Relaxed structures from a DFT study of GaAs (F-43m); in biaxial tension in (111)

They can include metastable forms, forms that only their symmetry keeps from distorting, and reference structures, such as a clean host or a free molecule. Many lattices were held, and may come from another functional.

The crystal (GaAs), relaxed in r2SCAN with its biaxial tensile strain held at 0.8% and its other strains free:
{"group": "R3m", "cell": {"a": 4.041, "c": 9.788}, "sites": [["As", "3a", 0, 0, 0.2505], ["Ga", "3a", 0, 0, 0.9995]]}

The crystal (GaAs), relaxed in r2SCAN with its biaxial tensile strain held at 2% and its other strains free:
{"group": "R3m", "cell": {"a": 4.089, "c": 9.741}, "sites": [["As", "3a", 0, 0, 0.2512], ["Ga", "3a", 0, 0, 0.9988]]}

The crystal (GaAs), relaxed in r2SCAN with its biaxial tensile strain held at 4% and its other strains free:
{"group": "R3m", "cell": {"a": 4.17, "c": 9.671}, "sites": [["As", "3a", 0, 0, 0.2521], ["Ga", "3a", 0, 0, 0.9979]]}

The crystal (GaAs), relaxed in r2SCAN with its biaxial tensile strain held at 6% and its other strains free:
{"group": "R3m", "cell": {"a": 4.25, "c": 9.603}, "sites": [["As", "3a", 0, 0, 0.2531], ["Ga", "3a", 0, 0, 0.9969]]}

The crystal (GaAs), relaxed in r2SCAN with its biaxial tensile strain held at 8% and its other strains free:
{"group": "R3m", "cell": {"a": 4.33, "c": 9.534}, "sites": [["As", "3a", 0, 0, 0.2539], ["Ga", "3a", 0, 0, 0.9961]]}

The crystal (GaAs), relaxed in r2SCAN with its biaxial tensile strain held at 10% and its other strains free:
{"group": "R3m", "cell": {"a": 4.41, "c": 9.476}, "sites": [["As", "3a", 0, 0, 0.2546], ["Ga", "3a", 0, 0, 0.9954]]}

The crystal (GaAs), relaxed in r2SCAN with its biaxial tensile strain held at 12% and its other strains free:
{"group": "R3m", "cell": {"a": 4.49, "c": 9.419}, "sites": [["As", "3a", 0, 0, 0.2554], ["Ga", "3a", 0, 0, 0.9946]]}

The crystal (GaAs), relaxed in r2SCAN with its biaxial tensile strain held at 14% and its other strains free:
{"group": "R3m", "cell": {"a": 4.571, "c": 9.353}, "sites": [["As", "3a", 0, 0, 0.2562], ["Ga", "3a", 0, 0, 0.9938]]}

The crystal (GaAs), relaxed in r2SCAN with its biaxial tensile strain held at 16% and its other strains free:
{"group": "R3m", "cell": {"a": 4.651, "c": 9.297}, "sites": [["As", "3a", 0, 0, 0.2569], ["Ga", "3a", 0, 0, 0.9931]]}

The crystal (GaAs), relaxed in r2SCAN with its biaxial tensile strain held at 18% and its other strains free:
{"group": "R3m", "cell": {"a": 4.731, "c": 9.252}, "sites": [["As", "3a", 0, 0, 0.2574], ["Ga", "3a", 0, 0, 0.9926]]}

The crystal (GaAs), relaxed in r2SCAN with its biaxial tensile strain held at 22% and its other strains free:
{"group": "R3m", "cell": {"a": 4.891, "c": 9.158}, "sites": [["As", "3a", 0, 0, 0.2582], ["Ga", "3a", 0, 0, 0.9918]]}

The crystal (GaAs), relaxed in r2SCAN with its biaxial tensile strain held at 24% and its other strains free:
{"group": "R3m", "cell": {"a": 4.972, "c": 9.097}, "sites": [["As", "3a", 0, 0, 0.2589], ["Ga", "3a", 0, 0, 0.9911]]}

The crystal (GaAs), relaxed in r2SCAN with its biaxial tensile strain held at 20% and its other strains free:
{"group": "R3m", "cell": {"a": 4.811, "c": 9.2}, "sites": [["As", "3a", 0, 0, 0.2578], ["Ga", "3a", 0, 0, 0.9922]]}

The crystal (GaAs), relaxed in PBEsol with its biaxial tensile strain held at 0.8% and its other strains free:
{"group": "R3m", "cell": {"a": 4.035, "c": 9.771}, "sites": [["As", "3a", 0, 0, 0.2505], ["Ga", "3a", 0, 0, 0.9995]]}

The crystal (GaAs), relaxed in PBEsol with its biaxial tensile strain held at 2% and its other strains free:
{"group": "R3m", "cell": {"a": 4.083, "c": 9.72}, "sites": [["As", "3a", 0, 0, 0.2513], ["Ga", "3a", 0, 0, 0.9987]]}

The crystal (GaAs), relaxed in PBEsol with its biaxial tensile strain held at 4% and its other strains free:
{"group": "R3m", "cell": {"a": 4.164, "c": 9.636}, "sites": [["As", "3a", 0, 0, 0.2525], ["Ga", "3a", 0, 0, 0.9975]]}

The crystal (GaAs), relaxed in PBEsol with its biaxial tensile strain held at 6% and its other strains free:
{"group": "R3m", "cell": {"a": 4.244, "c": 9.562}, "sites": [["As", "3a", 0, 0, 0.2535], ["Ga", "3a", 0, 0, 0.9965]]}

The crystal (GaAs), relaxed in PBEsol with its biaxial tensile strain held at 8% and its other strains free:
{"group": "R3m", "cell": {"a": 4.324, "c": 9.496}, "sites": [["As", "3a", 0, 0, 0.2544], ["Ga", "3a", 0, 0, 0.9956]]}

The crystal (GaAs), relaxed in PBEsol with its biaxial tensile strain held at 10% and its other strains free:
{"group": "R3m", "cell": {"a": 4.404, "c": 9.422}, "sites": [["As", "3a", 0, 0, 0.2554], ["Ga", "3a", 0, 0, 0.9946]]}

The crystal (GaAs), relaxed in PBEsol with its biaxial tensile strain held at 12% and its other strains free:
{"group": "R3m", "cell": {"a": 4.484, "c": 9.342}, "sites": [["As", "3a", 0, 0, 0.2566], ["Ga", "3a", 0, 0, 0.9934]]}

The crystal (GaAs), relaxed in PBEsol with its biaxial tensile strain held at 14% and its other strains free:
{"group": "R3m", "cell": {"a": 4.564, "c": 9.276}, "sites": [["As", "3a", 0, 0, 0.2575], ["Ga", "3a", 0, 0, 0.9925]]}

The crystal (GaAs), relaxed in PBEsol with its biaxial tensile strain held at 16% and its other strains free:
{"group": "R3m", "cell": {"a": 4.644, "c": 9.224}, "sites": [["As", "3a", 0, 0, 0.2581], ["Ga", "3a", 0, 0, 0.9919]]}

The crystal (GaAs), relaxed in PBEsol with its biaxial tensile strain held at 18% and its other strains free:
{"group": "R3m", "cell": {"a": 4.724, "c": 9.171}, "sites": [["As", "3a", 0, 0, 0.2586], ["Ga", "3a", 0, 0, 0.9914]]}

The crystal (GaAs), relaxed in PBEsol with its biaxial tensile strain held at 22% and its other strains free:
{"group": "R3m", "cell": {"a": 4.884, "c": 9.042}, "sites": [["As", "3a", 0, 0, 0.2601], ["Ga", "3a", 0, 0, 0.9899]]}

The crystal (GaAs), relaxed in PBEsol with its biaxial tensile strain held at 24% and its other strains free:
{"group": "R3m", "cell": {"a": 4.964, "c": 8.975}, "sites": [["As", "3a", 0, 0, 0.2609], ["Ga", "3a", 0, 0, 0.9891]]}

The crystal (GaAs), relaxed in PBEsol with its biaxial tensile strain held at 26% and its other strains free:
{"group": "R3m", "cell": {"a": 5.044, "c": 8.897}, "sites": [["As", "3a", 0, 0, 0.2617], ["Ga", "3a", 0, 0, 0.9883]]}

The crystal (GaAs), relaxed in PBEsol with its biaxial tensile strain held at 20% and its other strains free:
{"group": "R3m", "cell": {"a": 4.804, "c": 9.098}, "sites": [["As", "3a", 0, 0, 0.2595], ["Ga", "3a", 0, 0, 0.9905]]}

The crystal (GaAs), relaxed in RPBE with its biaxial tensile strain held at 0.8% and its other strains free:
{"group": "R3m", "cell": {"a": 4.138, "c": 10.025}, "sites": [["As", "3a", 0, 0, 0.2504], ["Ga", "3a", 0, 0, 0.9996]]}

The crystal (GaAs), relaxed in RPBE with its biaxial tensile strain held at 2% and its other strains free:
{"group": "R3m", "cell": {"a": 4.187, "c": 9.983}, "sites": [["As", "3a", 0, 0, 0.2511], ["Ga", "3a", 0, 0, 0.9989]]}

The crystal (GaAs), relaxed in RPBE with its biaxial tensile strain held at 4% and its other strains free:
{"group": "R3m", "cell": {"a": 4.269, "c": 9.917}, "sites": [["As", "3a", 0, 0, 0.2519], ["Ga", "3a", 0, 0, 0.9981]]}

The crystal (GaAs), relaxed in RPBE with its biaxial tensile strain held at 6% and its other strains free:
{"group": "R3m", "cell": {"a": 4.351, "c": 9.856}, "sites": [["As", "3a", 0, 0, 0.2527], ["Ga", "3a", 0, 0, 0.9973]]}

The crystal (GaAs), relaxed in RPBE with its biaxial tensile strain held at 8% and its other strains free:
{"group": "R3m", "cell": {"a": 4.433, "c": 9.795}, "sites": [["As", "3a", 0, 0, 0.2534], ["Ga", "3a", 0, 0, 0.9966]]}

The crystal (GaAs), relaxed in RPBE with its biaxial tensile strain held at 10% and its other strains free:
{"group": "R3m", "cell": {"a": 4.515, "c": 9.74}, "sites": [["As", "3a", 0, 0, 0.2542], ["Ga", "3a", 0, 0, 0.9958]]}

The crystal (GaAs), relaxed in RPBE with its biaxial tensile strain held at 12% and its other strains free:
{"group": "R3m", "cell": {"a": 4.598, "c": 9.685}, "sites": [["As", "3a", 0, 0, 0.2549], ["Ga", "3a", 0, 0, 0.9951]]}

The crystal (GaAs), relaxed in RPBE with its biaxial tensile strain held at 14% and its other strains free:
{"group": "R3m", "cell": {"a": 4.68, "c": 9.633}, "sites": [["As", "3a", 0, 0, 0.2555], ["Ga", "3a", 0, 0, 0.9945]]}

The crystal (GaAs), relaxed in RPBE with its biaxial tensile strain held at 16% and its other strains free:
{"group": "R3m", "cell": {"a": 4.762, "c": 9.591}, "sites": [["As", "3a", 0, 0, 0.2559], ["Ga", "3a", 0, 0, 0.9941]]}

The crystal (GaAs), relaxed in RPBE with its biaxial tensile strain held at 18% and its other strains free:
{"group": "R3m", "cell": {"a": 4.844, "c": 9.555}, "sites": [["As", "3a", 0, 0, 0.2562], ["Ga", "3a", 0, 0, 0.9938]]}

The crystal (GaAs), relaxed in RPBE with its biaxial tensile strain held at 22% and its other strains free:
{"group": "R3m", "cell": {"a": 5.008, "c": 9.463}, "sites": [["As", "3a", 0, 0, 0.257], ["Ga", "3a", 0, 0, 0.993]]}

The crystal (GaAs), relaxed in RPBE with its biaxial tensile strain held at 24% and its other strains free:
{"group": "R3m", "cell": {"a": 5.09, "c": 9.414}, "sites": [["As", "3a", 0, 0, 0.2574], ["Ga", "3a", 0, 0, 0.9926]]}

The crystal (GaAs), relaxed in RPBE with its biaxial tensile strain held at 20% and its other strains free:
{"group": "R3m", "cell": {"a": 4.926, "c": 9.502}, "sites": [["As", "3a", 0, 0, 0.2567], ["Ga", "3a", 0, 0, 0.9933]]}
